Relaxed surfaces of BiLi3O4 (P42/mnm)

Miller indices refer to the conventional cell with roughly a = 8.7 Å, c = 4.2 Å. A slab's termination, or an adsorbate's site, needn't be the most stable one. Unless it was free, the lattice is the bulk crystal's, which may come from another functional.

A (110) slab (8 Bi, 24 Li and 32 O atoms), relaxed in r2SCAN+rVV10:
64
Lattice="4.2255 0 0 0 12.2518 0 0 0 26.6082" pbc="T T F"
O 0 1.654 7.297
O 0 10.597 7.297
Li 2.113 1.897 7.362
Li 2.113 10.355 7.362
Bi 0 0 8.437
O 2.113 0 8.605
Li 0 2.9 8.786
O 2.113 3.053 8.84
Li 0 6.126 8.849
O 2.113 9.199 8.84
Li 0 9.352 8.786
O 2.113 6.126 8.872
O 0 4.608 10.132
O 0 7.643 10.132
O 0 1.367 10.193
Li 2.113 1.562 10.219
Bi 2.113 4.479 10.247
Bi 2.113 7.773 10.247
Li 2.113 10.69 10.219
O 0 10.885 10.193
O 2.113 6.126 11.635
O 2.113 0 11.717
Bi 0 0 11.817
O 2.113 3.154 11.788
O 2.113 9.098 11.788
Li 0 6.126 11.939
Li 0 3.101 12.031
Li 0 9.15 12.031
O 0 1.489 13.224
Li 2.113 1.732 13.232
Li 2.113 10.519 13.232
O 0 10.763 13.224
Li 2.113 4.394 13.376
O 0 4.637 13.385
O 0 7.615 13.385
Li 2.113 7.858 13.376
Li 0 3.025 14.578
Li 0 9.227 14.578
Li 0 0 14.669
O 2.113 2.972 14.821
Bi 0 6.126 14.791
O 2.113 9.279 14.821
O 2.113 6.126 14.891
O 2.113 0 14.973
Bi 2.113 1.647 16.361
Li 2.113 4.564 16.389
O 0 4.759 16.415
O 0 7.493 16.415
Li 2.113 7.688 16.389
Bi 2.113 10.604 16.361
O 0 1.518 16.477
O 0 10.734 16.477
O 2.113 0 17.737
Li 0 0 17.759
O 2.113 3.073 17.768
Li 0 3.226 17.823
Li 0 9.026 17.823
O 2.113 9.178 17.768
O 2.113 6.126 18.003
Bi 0 6.126 18.172
Li 2.113 4.229 19.246
Li 2.113 8.023 19.246
O 0 4.472 19.311
O 0 7.78 19.311

A (100) slab (8 Bi, 24 Li and 32 O atoms), relaxed in r2SCAN+rVV10:
64
Lattice="4.2255 0 0 0 8.6633 0 0 0 29.9933" pbc="T T F"
O 2.113 3.438 7.125
Li 2.113 0.837 7.341
Li 0 3.141 7.306
O 0 5.478 7.366
O 2.113 7.418 7.373
Li 0 7.603 7.431
O 0 1.019 7.464
Bi 2.113 5.397 7.519
O 2.113 1.071 9.523
Bi 0 1.178 9.491
O 2.113 5.378 9.548
Li 2.113 7.474 9.545
O 0 3.203 9.612
Li 0 5.218 9.714
O 0 7.683 9.675
Li 2.113 3.369 9.769
Li 2.113 5.286 11.541
O 0 0.979 11.628
Li 0 3.429 11.636
O 0 5.472 11.731
O 2.113 7.607 11.729
Li 2.113 1.124 11.807
O 2.113 3.264 11.805
Bi 0 7.5 11.819
Bi 2.113 3.169 13.834
O 0 7.614 13.849
O 2.113 1.139 13.944
O 0 3.251 13.921
Li 0 5.467 13.86
O 2.113 5.311 14.018
Li 2.113 7.77 14.025
Li 0 0.969 14.106
Li 0 7.694 15.887
Li 2.113 0.893 15.968
O 2.113 3.353 15.975
O 2.113 7.524 16.05
O 0 1.049 16.144
Li 0 3.197 16.134
O 0 5.412 16.072
Bi 2.113 5.495 16.159
Bi 0 1.163 18.174
O 2.113 5.399 18.188
Li 2.113 7.539 18.186
O 2.113 1.056 18.264
O 0 3.192 18.262
Li 0 5.235 18.357
O 0 7.684 18.365
Li 2.113 3.377 18.452
Li 2.113 5.294 20.224
O 0 0.981 20.318
Li 0 3.445 20.279
Li 2.113 1.19 20.448
O 2.113 3.286 20.445
O 0 5.461 20.381
Bi 0 7.485 20.502
O 2.113 7.592 20.47
Bi 2.113 3.266 22.475
O 0 7.644 22.529
Li 0 1.061 22.562
O 2.113 1.245 22.621
O 0 3.186 22.627
Li 0 5.522 22.687
Li 2.113 7.826 22.653
O 2.113 5.226 22.868

A (001) slab (12 Bi, 36 Li and 48 O atoms), relaxed in r2SCAN+rVV10:
96
Lattice="8.6633 0 0 0 8.6633 0 0 0 25.0238" pbc="T T F"
O 7.706 0.957 7.107
O 0.957 7.706 7.107
O 3.168 1 7.157
O 1 3.168 7.157
O 5.429 3.234 7.232
Li 3.358 3.358 7.164
Li 5.305 5.305 7.164
O 3.234 5.429 7.232
O 7.664 5.495 7.157
O 5.495 7.664 7.157
Li 5.215 1.1 7.253
Bi 1.17 1.17 7.307
Li 7.563 3.448 7.253
Li 1.1 5.215 7.253
Bi 7.493 7.493 7.307
Li 3.448 7.563 7.253
Bi 5.489 3.174 9.277
Bi 3.174 5.489 9.277
Li 3.389 0.885 9.391
O 1.055 1.055 9.353
O 5.398 1.122 9.351
Li 7.506 1.158 9.425
O 3.332 3.332 9.356
O 7.541 3.265 9.351
Li 0.885 3.389 9.391
O 5.332 5.332 9.356
Li 7.779 5.274 9.391
O 1.122 5.398 9.351
Li 1.158 7.506 9.425
O 3.265 7.541 9.351
O 7.608 7.608 9.353
Li 5.274 7.779 9.391
Li 5.232 0.982 11.44
Li 3.208 3.208 11.4
O 5.416 3.248 11.425
Li 7.682 3.431 11.44
Li 0.982 5.232 11.44
O 3.248 5.416 11.425
Li 5.456 5.456 11.4
Li 3.431 7.682 11.44
O 3.188 1.05 11.459
O 7.688 0.975 11.472
Bi 1.165 1.165 11.502
O 1.05 3.188 11.459
O 7.614 5.475 11.459
Bi 7.499 7.499 11.502
O 5.475 7.614 11.459
O 0.975 7.688 11.472
Bi 5.496 3.167 13.522
Bi 3.167 5.496 13.522
Li 3.35 0.901 13.584
O 1.084 1.084 13.599
O 5.381 1.143 13.565
Li 7.539 1.124 13.624
O 7.52 3.282 13.565
Li 0.901 3.35 13.584
O 3.357 3.357 13.552
O 5.307 5.307 13.552
Li 7.763 5.313 13.584
O 1.143 5.381 13.565
Li 1.124 7.539 13.624
O 3.282 7.52 13.565
O 7.579 7.579 13.599
Li 5.313 7.763 13.584
Li 5.216 0.942 15.633
Li 3.174 3.174 15.599
Li 7.721 3.447 15.633
Li 0.942 5.216 15.633
Li 5.489 5.489 15.599
Li 3.447 7.721 15.633
O 7.663 1 15.668
O 3.21 1.066 15.673
Bi 1.158 1.158 15.747
O 1.066 3.21 15.673
O 5.387 3.277 15.671
O 3.277 5.387 15.671
O 7.597 5.454 15.673
Bi 7.506 7.506 15.747
O 5.454 7.597 15.673
O 1 7.663 15.668
Bi 5.502 3.161 17.717
Bi 3.161 5.502 17.717
Li 3.231 0.883 17.771
O 1.097 1.097 17.792
Li 0.883 3.231 17.771
Li 7.78 5.432 17.771
O 7.566 7.566 17.792
Li 5.432 7.78 17.771
Li 7.69 0.973 17.86
O 5.331 1.163 17.867
O 7.5 3.332 17.867
O 3.375 3.375 17.917
O 1.163 5.331 17.867
O 5.289 5.289 17.917
O 3.332 7.5 17.867
Li 0.973 7.69 17.86
